Relaxed point defects in TiTeSe3Na4 (P21)

Each is one defect in a periodic cell, named by the atoms that it adds and removes. Nearby atoms may have rearranged, and its site needn't be the most stable one. Unless it was free, the lattice is the bulk crystal's, which may come from another functional.

Te in place of one Na atom (Na23Se18Te7Ti6, charge -2, atomic moments summing to 0.6 μB), loosely relaxed in r2SCAN+rVV10:
54
Lattice="-0.6112 -8.1121 7.1727 8.0751 -8.1121 -0.6527 7.4639 8.1121 6.5201" pbc="T T T"
Na 8.797 -7.244 1.226
Ti 2.311 -3.929 1.66
Na 5.455 -5.842 2.071
Se 8.593 -4.486 2.678
Se 4.327 -3.253 2.7
Se 6.746 -8.508 2.958
Se 0.703 -4.369 3.436
Se 7.29 -0.745 3.515
Se 3.092 -7.413 3.711
Na 10.057 -1.864 3.867
Se 2.91 0.562 3.922
Na 11.45 -4.877 4.421
Na 6.778 -11.264 4.663
Ti 5.147 -8.063 4.717
Na 8.615 -6.975 4.718
Na 6.821 -3.285 4.738
Na 2.251 -1.995 4.655
Ti 5.202 0.208 4.7
Na 8.56 1.532 4.691
Na 3.425 -4.813 5.109
Na 0.472 -6.779 5.249
Se 12.697 -1.95 5.439
Te 6.053 -6.013 6.01
Se 4.822 -1.759 6.124
Se 4.669 -9.884 6.171
Te 6.021 -14.237 6.267
Te 5.977 2.103 6.479
Te 8.762 -9.95 6.747
Te 8.844 6.193 6.738
Se 10.147 -5.844 6.887
Te 8.863 -1.96 6.894
Se 10.262 2.273 6.87
Se 2.006 -5.79 7.378
Na 14.365 -2.853 7.597
Na 11.5 -8.866 7.744
Na 11.566 -0.677 7.774
Ti 9.607 -12.07 8.127
Na 3.382 -8.284 8.336
Ti 9.864 -3.941 8.258
Na 6.173 -3.177 8.292
Na 8.135 0.831 8.34
Na 6.227 -10.647 8.447
Na 8.062 -7.183 8.43
Na 12.717 -6.043 8.59
Se 11.965 -3.372 9.215
Te 5.322 -6.313 9.727
Se 3.546 -3.365 9.829
Se 8.392 -4.233 10.114
Se 6.18 -0.47 10.246
Se 10.612 -7.434 10.283
Na 9.611 -1.823 11.075
Ti 12.615 -8.153 11.324
Na 10.954 -4.737 11.694
Na 6.081 -3.359 11.777

Te in place of one Ti atom (Na24Se18Te7Ti5, charge +2), loosely relaxed in r2SCAN+rVV10:
54
Lattice="-0.6112 -8.1121 7.1727 8.0751 -8.1121 -0.6527 7.4639 8.1121 6.5201" pbc="T T T"
Na 8.672 -7.197 1.085
Na 6.762 -3.018 1.18
Ti 2.306 -4.025 1.669
Na 5.298 -6.003 2.035
Se 8.829 -4.469 2.675
Se 4.31 -3.32 2.807
Se 7.008 -0.486 2.963
Se 6.995 -8.453 3.155
Se 0.568 -4.485 3.312
Se 3.397 0.759 3.66
Se 3.23 -7.433 3.788
Na 10.168 -1.889 3.881
Na 1.779 -1.733 3.955
Na 6.824 -11.327 4.614
Na 6.875 -3.429 4.582
Na 8.732 -6.687 4.709
Na 11.692 -4.716 4.654
Na 8.698 1.325 4.663
Ti 5.277 -8.053 4.837
Te 5.277 -0.338 4.892
Na 3.331 -4.799 5.152
Na 0.563 -6.773 5.342
Se 12.761 -1.856 5.532
Se 4.858 -9.962 6.158
Te 6.067 -14.054 6.288
Te 6.085 -5.984 6.289
Te 6.148 1.82 6.334
Se 3.272 -2.119 6.452
Te 8.653 -1.981 6.704
Te 8.954 -10 6.781
Te 8.898 6.142 6.776
Se 10.345 -5.872 6.899
Se 10.271 2.211 6.877
Se 2.222 -5.973 7.561
Na 14.346 -2.559 7.75
Na 11.324 -0.677 7.703
Na 11.591 -8.675 8.127
Ti 9.911 -12.165 8.195
Ti 9.712 -3.968 8.169
Na 3.492 -8.775 8.336
Na 6.128 -2.776 8.336
Na 8.244 -7.07 8.393
Na 8.232 0.787 8.454
Na 12.872 -5.829 8.686
Se 11.71 -3.227 9.213
Na 4.932 -5.952 9.251
Se 8.087 -4.411 9.918
Se 3.78 -3.398 10.017
Se 6.167 -0.343 10.303
Se 10.599 -7.356 10.415
Na 9.645 -1.876 11.034
Ti 12.636 -8.031 11.428
Na 10.898 -4.696 11.726
Na 6.237 -3.051 11.806

Te in place of one Ti atom (Na24Se18Te7Ti5, charge -2), relaxed in r2SCAN+rVV10:
54
Lattice="-0.6112 -8.1121 7.1727 8.0751 -8.1121 -0.6527 7.4639 8.1121 6.5201" pbc="T T T"
Te 1.5 -1.865 0.266
Na 8.7 -7.304 1.142
Na 4.355 -0.613 1.408
Ti 2.372 -3.971 1.617
Na 5.494 -5.901 2.012
Se 4.403 -3.341 2.643
Se 8.649 -4.546 2.68
Se 7.17 -0.434 2.869
Se 6.769 -8.531 2.98
Se 0.813 -4.372 3.451
Na 9.808 -1.738 3.576
Se 3.09 -7.481 3.754
Se 3.251 0.658 4.085
Na 6.641 -2.694 4.54
Na 2.291 -2.003 4.524
Na 6.803 -11.318 4.559
Na 8.587 -6.833 4.571
Na 11.524 -4.641 4.665
Na 8.472 1.297 4.725
Ti 5.14 -8.182 4.774
Na 3.415 -4.964 5.113
Na 0.617 -6.802 5.353
Se 12.729 -1.67 5.464
Te 4.866 -0.029 5.986
Se 4.654 -10.095 6.078
Te 6.113 -14.073 6.189
Te 6.003 -6.264 6.267
Se 4.48 -2.665 6.33
Te 6.253 2.709 6.391
Te 8.871 -10.229 6.705
Se 9.971 -5.69 6.755
Te 8.76 -1.783 6.78
Se 10.349 2.231 6.829
Na 14.379 -2.822 7.589
Se 2.257 -6.091 7.653
Na 11.474 -0.637 7.796
Na 11.488 -9.135 7.905
Ti 9.771 -12.247 8.192
Na 8.205 -7.322 8.247
Na 12.551 -6.016 8.183
Ti 9.661 -3.851 8.158
Na 6.35 -10.784 8.298
Na 6.272 -2.835 8.412
Na 8.132 1.07 8.368
Se 11.77 -3.342 9.114
Na 4.989 -6.108 9.909
Se 8.145 -4.332 9.995
Se 3.645 -3.472 10.042
Se 10.647 -7.351 10.145
Se 6.231 -0.356 10.2
Na 9.564 -1.901 11.018
Ti 12.643 -7.966 11.261
Na 10.906 -4.757 11.603
Na 6.21 -2.95 11.832

Te in place of one Ti atom (Na24Se18Te7Ti5, charge -4), relaxed in r2SCAN+rVV10:
54
Lattice="-0.6112 -8.1121 7.1727 8.0751 -8.1121 -0.6527 7.4639 8.1121 6.5201" pbc="T T T"
Na 8.715 -7.371 1.075
Ti 2.341 -3.93 1.617
Na 5.572 -5.76 2.033
Se 8.369 -4.436 2.624
Se 4.354 -3.212 2.634
Se 6.637 -8.53 2.886
Se 7.281 -0.41 2.96
Se 0.783 -4.328 3.419
Na 9.848 -1.781 3.503
Se 2.737 0.775 3.574
Na 5.403 1.54 3.578
Se 2.997 -7.462 3.704
Na 8.505 -6.823 4.433
Na 6.875 -11.211 4.57
Na 11.365 -4.968 4.572
Na 6.675 -2.667 4.569
Ti 5.055 -8.184 4.691
Na 8.6 1.376 4.707
Na 2.823 -1.615 4.854
Na 3.387 -4.856 5.011
Na 0.534 -6.649 5.206
Se 12.812 -1.612 5.53
Se 4.584 -10.093 6.021
Te 6.097 -13.987 6.192
Te 5.96 -6.318 6.174
Te 6.23 2.768 6.331
Se 4.698 -2.873 6.534
Te 5.342 -0.195 6.496
Te 9.023 -1.953 6.693
Te 8.901 6.177 6.679
Te 8.9 -10.192 6.767
Se 9.977 -5.865 6.767
Se 10.373 2.243 6.862
Se 2.089 -5.908 7.362
Na 14.389 -2.862 7.576
Na 11.531 -0.634 7.84
Na 11.531 -9.252 7.978
Na 12.598 -6.183 8.125
Ti 9.8 -3.981 8.145
Na 8.125 -7.301 8.228
Na 8.035 0.969 8.21
Ti 9.658 -12.325 8.251
Na 6.27 -10.589 8.278
Na 3.418 -8.509 8.421
Na 6.553 -2.615 8.447
Se 11.913 -3.491 9.086
Se 8.253 -4.307 10.006
Se 3.511 -3.544 10.132
Se 10.704 -7.385 10.16
Se 6.343 -0.388 10.365
Na 9.478 -1.859 10.994
Ti 12.703 -7.931 11.324
Na 10.907 -4.734 11.588
Na 6.105 -2.998 11.741

Te in place of one Ti atom (Na24Se18Te7Ti5, charge +1, atomic moments summing to 0.6 μB), loosely relaxed in r2SCAN+rVV10:
54
Lattice="-0.6112 -8.1121 7.1727 8.0751 -8.1121 -0.6527 7.4639 8.1121 6.5201" pbc="T T T"
Na 8.674 -7.264 1.093
Ti 2.316 -4.026 1.66
Na 5.341 -5.98 2.029
Se 8.759 -4.543 2.744
Se 4.332 -3.333 2.739
Se 7.05 -0.48 2.929
Se 6.951 -8.508 3.137
Se 0.636 -4.445 3.374
Se 3.378 0.762 3.724
Se 3.202 -7.427 3.77
Na 10.057 -1.849 3.809
Na 1.888 -1.788 4.167
Na 6.845 -11.304 4.645
Na 6.749 -3.342 4.594
Na 8.699 -6.755 4.711
Na 11.596 -4.695 4.659
Na 8.668 1.354 4.652
Ti 5.236 -8.088 4.821
Te 5.307 -0.191 5.03
Na 3.368 -4.783 5.162
Na 0.568 -6.769 5.337
Se 12.739 -1.831 5.522
Se 4.771 -9.99 6.133
Te 6.079 -14.07 6.278
Te 6.073 -6.028 6.257
Se 3.936 -2.032 6.353
Te 6.185 2.154 6.412
Te 8.67 -1.963 6.697
Te 8.969 -10.124 6.809
Te 8.884 6.132 6.757
Se 10.3 -5.892 6.897
Se 10.282 2.199 6.87
Se 2.228 -5.995 7.566
Na 14.341 -2.643 7.719
Na 11.34 -0.67 7.72
Na 11.514 -8.764 8.118
Ti 9.829 -12.221 8.243
Ti 9.689 -3.975 8.157
Na 6.282 -10.997 8.325
Na 8.215 -7.163 8.345
Na 6.111 -2.779 8.282
Na 3.511 -8.811 8.401
Na 8.197 0.839 8.434
Na 12.822 -5.856 8.643
Na 4.915 -5.964 9.232
Se 11.693 -3.25 9.201
Se 8.064 -4.406 9.901
Se 3.73 -3.415 10
Se 6.156 -0.343 10.281
Se 10.596 -7.342 10.398
Na 9.599 -1.876 11.012
Ti 12.63 -8.024 11.41
Na 10.905 -4.691 11.73
Na 6.182 -3.091 11.803

Te in place of one Ti atom (Na24Se18Te7Ti5, charge -1, atomic moments summing to 0.6 μB), loosely relaxed in r2SCAN+rVV10:
54
Lattice="-0.6112 -8.1121 7.1727 8.0751 -8.1121 -0.6527 7.4639 8.1121 6.5201" pbc="T T T"
Te 1.484 -1.884 0.241
Na 8.673 -7.3 1.117
Na 4.238 -0.615 1.355
Ti 2.354 -3.975 1.622
Na 5.453 -5.918 2.004
Se 8.666 -4.551 2.729
Se 4.376 -3.333 2.671
Se 6.801 -8.518 3.04
Se 7.087 -0.459 3.009
Se 0.773 -4.381 3.44
Na 9.854 -1.761 3.645
Se 3.115 -7.47 3.755
Se 3.245 0.687 3.961
Na 2.155 -1.948 4.48
Na 6.826 -11.299 4.61
Na 8.601 -6.817 4.648
Na 6.713 -3.045 4.577
Na 11.546 -4.628 4.671
Na 8.585 1.364 4.696
Ti 5.155 -8.144 4.804
Na 3.373 -4.929 5.107
Na 0.595 -6.821 5.331
Se 12.735 -1.706 5.467
Te 5.016 -0.073 5.638
Se 4.665 -10.061 6.092
Te 6.103 -14.073 6.193
Te 5.999 -6.184 6.31
Se 4.419 -2.542 6.278
Te 6.272 2.646 6.374
Te 8.766 -1.9 6.743
Te 8.849 -10.148 6.797
Se 10.14 -5.842 6.819
Se 10.353 2.223 6.851
Se 2.207 -6.021 7.614
Na 14.379 -2.8 7.593
Na 11.446 -0.649 7.776
Na 11.502 -9.019 7.899
Ti 9.701 -3.947 8.15
Ti 9.755 -12.214 8.22
Na 6.296 -10.816 8.342
Na 8.169 -7.287 8.327
Na 12.709 -5.949 8.34
Na 6.251 -2.82 8.378
Na 8.146 1.019 8.352
Se 11.761 -3.323 9.138
Na 4.993 -6.043 9.737
Se 8.127 -4.367 9.954
Se 3.664 -3.439 10.002
Se 10.612 -7.346 10.215
Se 6.182 -0.336 10.168
Na 9.575 -1.908 10.99
Ti 12.626 -7.978 11.282
Na 10.911 -4.733 11.642
Na 6.208 -2.965 11.808

Te in place of one Ti atom (Na24Se18Te7Ti5, charge -3, atomic moments summing to 0.6 μB), relaxed in r2SCAN+rVV10:
54
Lattice="-0.6112 -8.1121 7.1727 8.0751 -8.1121 -0.6527 7.4639 8.1121 6.5201" pbc="T T T"
Te 1.489 -1.88 0.227
Na 8.857 -7.326 1.23
Na 4.243 -0.498 1.401
Ti 2.382 -3.949 1.607
Na 5.603 -5.841 2.011
Se 8.57 -4.505 2.629
Se 4.411 -3.302 2.627
Se 6.714 -8.546 2.918
Se 7.245 -0.416 2.929
Na 5.562 1.856 3.265
Se 0.819 -4.343 3.433
Na 9.87 -1.752 3.603
Se 3.052 -7.492 3.725
Se 3.025 0.622 3.879
Na 8.586 -6.906 4.519
Na 6.819 -11.295 4.56
Na 11.431 -4.867 4.568
Na 6.635 -2.649 4.581
Na 2.38 -1.972 4.593
Ti 5.112 -8.194 4.727
Na 8.583 1.326 4.735
Na 3.425 -4.964 5.038
Na 0.588 -6.753 5.282
Se 12.722 -1.655 5.46
Se 4.634 -10.094 6.062
Te 6.131 -14.063 6.199
Te 5.992 -6.288 6.197
Te 5.039 -0.13 6.247
Te 6.243 2.739 6.319
Se 4.49 -2.755 6.392
Te 8.86 -10.147 6.716
Se 9.912 -5.692 6.733
Te 8.81 -1.794 6.804
Se 10.379 2.234 6.848
Se 2.174 -5.976 7.5
Na 14.377 -2.849 7.553
Na 11.515 -0.623 7.804
Na 11.498 -9.176 7.961
Na 12.523 -6.088 8.082
Ti 9.729 -12.217 8.162
Ti 9.694 -3.864 8.164
Na 6.327 -10.684 8.306
Na 8.171 -7.269 8.259
Na 8.069 1.046 8.283
Na 6.293 -2.824 8.432
Se 11.823 -3.398 9.094
Se 8.182 -4.31 10.017
Se 10.666 -7.33 10.137
Se 3.604 -3.515 10.063
Se 6.257 -0.364 10.245
Na 9.527 -1.888 11.011
Ti 12.658 -7.947 11.277
Na 10.934 -4.736 11.611
Na 6.181 -2.929 11.807

Na in place of one Se atom (Na25Se17Te6Ti6, charge +1), relaxed in r2SCAN+rVV10:
54
Lattice="-0.6112 -8.1121 7.1727 8.0751 -8.1121 -0.6527 7.4639 8.1121 6.5201" pbc="T T T"
Na 8.438 -7.392 0.944
Na 4.239 -0.687 1.287
Ti 2.371 -4.035 1.665
Na 5.342 -6.014 1.945
Se 8.596 -4.741 2.723
Se 4.397 -3.397 2.718
Se 6.957 -0.501 3.002
Se 6.768 -8.528 3.101
Se 0.764 -4.423 3.457
Na 9.718 -1.877 3.456
Se 3.074 -7.441 3.782
Na 3.18 1.906 4.155
Na 2.218 -1.872 4.418
Na 6.805 -11.25 4.575
Na 8.696 1.344 4.629
Na 6.684 -3.443 4.693
Ti 5.084 -8.14 4.828
Na 8.303 -6.796 4.766
Ti 5.544 -0.162 4.937
Na 3.355 -4.787 5.305
Na 0.629 -6.787 5.369
Na 11.646 -3.779 5.5
Se 13.136 -1.469 5.734
Se 4.607 -10.089 6.043
Te 6.104 -13.91 6.102
Te 5.987 2.179 6.094
Se 4.574 -1.955 6.174
Te 5.915 -6.169 6.396
Te 8.921 -2.116 6.557
Se 10.21 -6.011 6.679
Te 8.885 -10.28 6.804
Se 10.277 2.175 6.843
Te 8.967 6.123 6.776
Se 2.266 -6.17 7.833
Na 14.507 -2.779 7.793
Na 11.375 -0.71 7.838
Na 11.501 -9.057 7.959
Ti 9.679 -4.141 8.075
Na 6.225 -11.06 8.222
Ti 9.709 -12.302 8.283
Na 8.212 -7.396 8.27
Na 6.356 -2.62 8.287
Na 8.104 0.982 8.322
Na 12.726 -6.073 8.394
Se 11.74 -3.446 9.016
Na 5.242 -5.812 9.423
Se 8.043 -4.439 9.863
Se 3.518 -3.51 10.249
Se 6.217 -0.345 10.206
Se 10.591 -7.467 10.278
Na 9.509 -1.923 10.937
Ti 12.698 -7.902 11.306
Na 10.85 -4.754 11.616
Na 6.197 -3.058 11.846

Na in place of one Se atom (Na25Se17Te6Ti6, charge +3), loosely relaxed in r2SCAN+rVV10:
54
Lattice="-0.6112 -8.1121 7.1727 8.0751 -8.1121 -0.6527 7.4639 8.1121 6.5201" pbc="T T T"
Na 8.868 -7.139 1.174
Ti 2.349 -4.075 1.481
Na 5.582 -5.939 2.038
Se 4.32 -3.377 2.492
Se 8.866 -4.395 2.714
Se 6.832 -8.433 3.058
Se 6.851 -0.427 3.069
Se 0.694 -4.467 3.182
Se 3.164 -7.307 3.837
Se 3.172 0.636 3.795
Na 10.145 -1.901 3.865
Na 2.074 -1.95 4.341
Na 6.782 -11.218 4.547
Na 11.502 -4.857 4.512
Na 8.672 -6.795 4.631
Na 6.941 -3.218 4.615
Na 8.581 1.274 4.624
Ti 5.23 -8.012 4.849
Ti 5.18 -0.133 4.787
Na 6.789 4.274 4.94
Na 3.617 -4.696 5.161
Ti 12.105 0.656 5.247
Na 0.905 -6.391 5.377
Se 12.584 -1.603 5.685
Se 4.657 -2.082 5.978
Se 4.746 -9.917 6.139
Te 6.148 -6.025 6.286
Te 6.001 1.752 6.506
Te 8.9 -10.172 6.643
Te 8.83 6.024 6.56
Se 10.524 1.968 6.704
Se 10.174 -5.823 6.862
Te 8.752 -1.925 6.908
Na 11.358 -8.545 7.199
Se 2.401 -5.837 7.623
Na 14.361 -2.602 7.702
Na 6.198 -3.282 8.049
Ti 9.941 -12.022 8.208
Na 11.448 -0.791 8.167
Na 6.388 -10.776 8.308
Na 8.142 -7.33 8.312
Ti 9.688 -3.985 8.258
Na 8.361 0.854 8.3
Na 3.4 -8.758 8.376
Na 12.646 -5.79 8.552
Na 4.829 -5.998 9.301
Se 11.743 -3.316 9.274
Se 8.09 -4.44 10.023
Se 3.919 -3.199 9.979
Se 10.681 -7.41 10.221
Na 9.685 -1.821 10.969
Na 5.214 -0.858 11.105
Na 10.917 -4.413 11.755
Te 13.697 -6.096 12.456

Na in place of one Se atom (Na25Se17Te6Ti6, charge +2, atomic moments summing to 0.8 μB), loosely relaxed in r2SCAN+rVV10:
54
Lattice="-0.6112 -8.1121 7.1727 8.0751 -8.1121 -0.6527 7.4639 8.1121 6.5201" pbc="T T T"
Na 8.845 -7.156 1.133
Na 4 -0.683 1.212
Ti 2.359 -4.058 1.469
Na 5.557 -5.951 1.967
Se 4.366 -3.392 2.516
Se 8.896 -4.389 2.725
Se 6.842 -8.426 3.06
Se 6.845 -0.427 3.065
Se 0.642 -4.489 3.205
Se 3.174 -7.323 3.829
Se 3.159 0.638 3.788
Na 10.17 -1.914 3.872
Na 2.058 -1.982 4.306
Na 11.53 -4.828 4.526
Na 6.797 -11.259 4.558
Na 8.682 -6.784 4.63
Na 6.93 -3.218 4.605
Na 8.599 1.268 4.617
Ti 5.237 -8.013 4.841
Ti 5.168 -0.133 4.78
Na 6.799 4.326 4.975
Na 3.607 -4.702 5.127
Ti 12.076 0.6 5.273
Na 0.867 -6.421 5.365
Se 12.618 -1.702 5.671
Se 4.643 -2.072 5.992
Se 4.768 -9.914 6.14
Te 6.154 -6.02 6.284
Te 5.992 1.762 6.488
Te 8.807 6.109 6.555
Te 8.901 -10.154 6.655
Se 10.522 1.997 6.679
Se 10.182 -5.798 6.857
Te 8.735 -1.904 6.917
Na 11.357 -8.531 7.243
Se 2.395 -5.829 7.604
Na 14.383 -2.605 7.716
Na 6.195 -3.272 8.046
Na 11.445 -0.801 8.122
Ti 9.949 -12.016 8.197
Na 6.385 -10.817 8.309
Na 8.17 -7.312 8.335
Ti 9.679 -3.972 8.262
Na 8.378 0.927 8.304
Na 12.673 -5.779 8.599
Na 4.821 -6.004 9.286
Se 11.722 -3.303 9.296
Se 8.067 -4.439 10.011
Se 3.929 -3.208 9.959
Se 10.655 -7.451 10.199
Na 9.684 -1.823 11.006
Na 5.215 -0.815 11.135
Na 10.941 -4.45 11.76
Te 13.689 -6.085 12.497

Na in place of one Te atom (Na25Se18Te5Ti6, charge +1), relaxed in r2SCAN+rVV10:
54
Lattice="-0.6112 -8.1121 7.1727 8.0751 -8.1121 -0.6527 7.4639 8.1121 6.5201" pbc="T T T"
Na 8.749 -7.152 1.256
Na 3.913 -0.755 1.322
Ti 2.086 -4.062 1.672
Na 5.28 -5.929 2.108
Se 8.746 -4.403 2.735
Se 4.093 -3.41 2.754
Se 6.82 -0.391 2.97
Se 6.878 -8.373 3.196
Se 3.184 -7.345 3.813
Na 10.223 -2.006 3.798
Se 3.14 0.759 3.777
Na 11.633 -4.8 4.481
Na 2.145 -1.82 4.524
Na 8.641 1.17 4.469
Na 6.795 -3.173 4.621
Na 6.751 -11.286 4.708
Ti 5.186 -0.016 4.706
Na 8.758 -6.677 4.752
Ti 5.209 -8.001 4.904
Na 0.48 -6.728 5.332
Na 3.533 -4.7 5.342
Se 12.793 -2.071 5.465
Se 4.704 -9.897 6.22
Se 4.752 -1.82 6.168
Te 6.159 -5.96 6.308
Te 5.93 -14.233 6.363
Te 8.894 -10.106 6.697
Te 8.912 -2.04 6.703
Na 6.773 2.747 6.729
Te 8.744 6.069 6.7
Se 9.863 2.17 6.794
Se 10.555 -5.92 6.937
Se 2.137 -5.951 7.486
Na 11.492 -0.686 7.735
Na 11.557 -8.781 7.804
Na 14.305 -2.386 7.846
Ti 9.769 -12.139 8.14
Ti 9.855 -4.017 8.194
Na 6.324 -2.922 8.209
Na 6.319 -10.839 8.34
Na 8.264 -7.266 8.285
Na 8.322 0.471 8.546
Na 12.834 -5.871 8.969
Na 4.718 -6.017 9.127
Se 11.788 -3.24 9.33
Se 7.685 3.514 9.677
Se 3.748 -3.385 9.792
Se 8.195 -4.446 9.924
Se 6.145 -0.336 10.265
Se 10.591 -7.509 10.367
Na 9.703 -1.875 11.076
Ti 12.604 -8.179 11.415
Na 6.222 -2.956 11.496
Na 10.786 -4.81 11.775

Na in place of one Te atom (Na25Se18Te5Ti6, charge +3), loosely relaxed in r2SCAN+rVV10:
54
Lattice="-0.6112 -8.1121 7.1727 8.0751 -8.1121 -0.6527 7.4639 8.1121 6.5201" pbc="T T T"
Na 8.717 -7.169 1.193
Ti 2.112 -3.934 1.631
Na 5.56 -5.834 2.204
Se 4.292 -3.2 2.614
Se 8.77 -4.441 2.776
Se 6.959 -8.424 3.179
Se 6.98 -0.41 3.242
Se 0.482 -4.43 3.33
Na 9.932 -1.698 3.71
Se 3.227 0.498 3.691
Se 3.291 -7.263 3.839
Ti 4.836 -1.211 3.921
Na 1.498 -1.793 4.375
Na 11.188 -4.271 4.579
Na 8.779 1.396 4.602
Na 6.802 -11.355 4.825
Na 8.776 -6.744 4.781
Ti 5.282 -8.031 4.889
Na 7.116 -3.409 4.923
Na 0.502 -6.709 5.35
Na 3.537 -4.624 5.339
Se 12.747 -1.914 5.448
Se 4.818 -1.902 6.149
Se 4.741 -9.945 6.168
Na 4.674 0.95 6.197
Te 5.985 -14.16 6.351
Te 6.188 -6.03 6.386
Te 8.699 6.126 6.661
Te 9.008 -10.056 6.814
Te 8.99 -1.924 6.817
Se 10.655 -5.869 6.88
Se 10.109 2.292 6.891
Se 2.145 -5.909 7.494
Na 14.277 -2.521 7.774
Na 11.605 -0.518 7.757
Na 3.134 -8.61 7.98
Na 11.607 -9.004 8.112
Ti 9.82 -12.151 8.206
Ti 9.924 -3.96 8.217
Na 8.353 -7.199 8.326
Na 6.391 -2.926 8.306
Na 6.408 -10.698 8.368
Na 8.395 0.757 8.602
Na 12.892 -5.795 9.031
Na 4.755 -6.136 9.177
Se 11.845 -3.18 9.316
Se 8.268 -4.404 9.938
Se 3.816 -3.543 9.915
Se 6.161 -0.279 10.201
Se 10.624 -7.356 10.354
Na 9.684 -1.794 10.976
Ti 12.623 -8.077 11.394
Na 6.21 -2.93 11.58
Na 10.889 -4.635 11.807

Na in place of one Te atom (Na25Se18Te5Ti6, charge +2, atomic moments summing to 0.9 μB), loosely relaxed in r2SCAN+rVV10:
54
Lattice="-0.6112 -8.1121 7.1727 8.0751 -8.1121 -0.6527 7.4639 8.1121 6.5201" pbc="T T T"
Na 8.749 -7.202 1.177
Ti 2.121 -4.008 1.643
Na 5.488 -5.827 2.163
Se 4.269 -3.178 2.63
Se 8.761 -4.433 2.774
Se 6.95 -8.42 3.166
Se 7.03 -0.359 3.241
Se 0.425 -4.46 3.357
Na 9.88 -1.668 3.68
Se 3.197 0.525 3.679
Se 3.281 -7.282 3.861
Ti 4.847 -1.182 3.893
Na 1.542 -1.829 4.355
Na 11.166 -4.249 4.585
Na 8.806 1.428 4.616
Na 6.825 -11.362 4.826
Na 8.787 -6.759 4.765
Ti 5.287 -8.033 4.887
Na 7.05 -3.397 4.904
Na 0.523 -6.734 5.349
Na 3.548 -4.582 5.31
Se 12.725 -1.899 5.452
Se 4.762 -9.943 6.172
Se 4.793 -1.926 6.168
Na 4.655 0.899 6.183
Te 6.014 -14.161 6.336
Te 6.194 -6.034 6.381
Te 8.71 6.154 6.648
Te 8.997 -10.038 6.83
Te 8.983 -1.963 6.801
Se 10.665 -5.865 6.881
Se 10.186 2.194 6.895
Se 2.157 -5.872 7.478
Na 14.311 -2.519 7.752
Na 11.579 -0.526 7.764
Na 3.113 -8.623 7.988
Na 11.629 -9.016 8.098
Ti 9.823 -12.136 8.211
Ti 9.928 -3.968 8.225
Na 8.349 -7.198 8.335
Na 6.369 -2.925 8.288
Na 6.381 -10.663 8.403
Na 8.385 0.767 8.597
Na 12.944 -5.774 9.056
Na 4.75 -6.136 9.19
Se 11.841 -3.171 9.324
Se 8.257 -4.4 9.931
Se 3.816 -3.539 9.932
Se 6.165 -0.293 10.203
Se 10.642 -7.345 10.337
Na 9.673 -1.805 11.022
Ti 12.63 -8.074 11.393
Na 6.224 -2.914 11.616
Na 10.898 -4.631 11.839

Na in place of one Ti atom (Na25Se18Te6Ti5, charge -3), relaxed in r2SCAN+rVV10:
54
Lattice="-0.6112 -8.1121 7.1727 8.0751 -8.1121 -0.6527 7.4639 8.1121 6.5201" pbc="T T T"
Na 8.861 -7.349 1.216
Na 4.038 -0.706 1.424
Ti 2.353 -4.008 1.639
Na 5.578 -5.871 1.982
Se 4.393 -3.358 2.637
Se 8.508 -4.453 2.658
Se 6.693 -8.523 2.976
Se 7.107 -0.361 3.055
Se 0.818 -4.321 3.497
Na 9.88 -1.751 3.676
Se 2.929 0.637 3.725
Se 3.082 -7.416 3.805
Na 8.632 -6.867 4.539
Na 11.517 -5.018 4.525
Na 6.853 -11.249 4.624
Na 6.71 -2.938 4.597
Na 2.396 -1.905 4.658
Na 8.491 1.466 4.731
Ti 5.127 -8.144 4.795
Na 3.546 -4.778 5.23
Na 5.23 -0.007 5.169
Na 0.604 -6.714 5.273
Se 12.768 -1.681 5.529
Se 4.626 -10.058 6.098
Te 6.141 -14.071 6.194
Te 6.071 -6.239 6.282
Se 4.601 -2.394 6.354
Te 6.174 2.516 6.504
Te 8.912 6.133 6.712
Te 8.832 -10.079 6.793
Se 10.097 -5.839 6.831
Te 8.855 -1.9 6.794
Se 10.364 2.168 6.878
Se 2.145 -5.879 7.488
Na 14.38 -2.929 7.581
Na 11.559 -9.06 7.815
Na 11.505 -0.642 7.858
Ti 9.675 -12.16 8.208
Ti 9.737 -3.954 8.183
Na 8.115 0.973 8.332
Na 6.292 -10.608 8.376
Na 8.175 -7.281 8.382
Na 12.68 -5.993 8.402
Na 6.287 -2.834 8.403
Se 11.801 -3.365 9.187
Na 4.615 -6.13 9.496
Se 8.167 -4.351 9.997
Se 3.555 -3.419 10.079
Se 10.689 -7.366 10.21
Se 6.282 -0.408 10.269
Na 9.506 -1.87 10.978
Ti 12.688 -7.998 11.316
Na 10.919 -4.737 11.689
Na 6.11 -3.141 11.873

Na in place of one Ti atom (Na25Se18Te6Ti5, charge -2, atomic moments summing to 0.6 μB), loosely relaxed in r2SCAN+rVV10:
54
Lattice="-0.6112 -8.1121 7.1727 8.0751 -8.1121 -0.6527 7.4639 8.1121 6.5201" pbc="T T T"
Na 8.785 -7.353 1.218
Na 4.121 -0.698 1.387
Ti 2.34 -4.014 1.648
Na 5.525 -5.892 1.998
Se 8.61 -4.5 2.726
Se 4.375 -3.357 2.658
Se 6.732 -8.52 3.031
Se 7.118 -0.414 3.021
Se 0.79 -4.37 3.496
Na 9.856 -1.745 3.69
Se 3.102 -7.417 3.806
Se 3.045 0.625 3.797
Na 2.183 -1.952 4.542
Na 6.789 -11.28 4.619
Na 8.625 -6.827 4.605
Na 11.572 -4.871 4.578
Na 6.69 -3.024 4.616
Na 8.535 1.445 4.704
Ti 5.145 -8.099 4.821
Na 3.468 -4.781 5.22
Na 5.45 0.056 5.177
Na 0.614 -6.761 5.325
Se 12.733 -1.723 5.507
Se 4.66 -10.01 6.116
Te 6.132 -14.096 6.212
Se 4.469 -2.234 6.209
Te 6.063 -6.115 6.282
Te 6.193 2.531 6.495
Te 8.927 6.154 6.744
Te 8.803 -10.15 6.785
Se 10.146 -5.87 6.836
Te 8.815 -1.927 6.768
Se 10.349 2.176 6.882
Se 2.214 -5.983 7.608
Na 14.373 -2.907 7.589
Na 11.486 -8.969 7.819
Na 11.482 -0.646 7.841
Ti 9.703 -12.176 8.22
Ti 9.704 -3.977 8.17
Na 8.165 -7.305 8.336
Na 6.224 -2.791 8.317
Na 8.109 0.963 8.337
Na 6.302 -10.698 8.384
Na 12.699 -5.975 8.43
Se 11.749 -3.35 9.194
Na 4.837 -6.113 9.501
Se 8.1 -4.373 9.946
Se 3.641 -3.425 9.978
Se 10.65 -7.358 10.232
Se 6.231 -0.391 10.242
Na 9.522 -1.885 10.981
Ti 12.655 -8.013 11.315
Na 10.923 -4.74 11.7
Na 6.139 -3.104 11.863
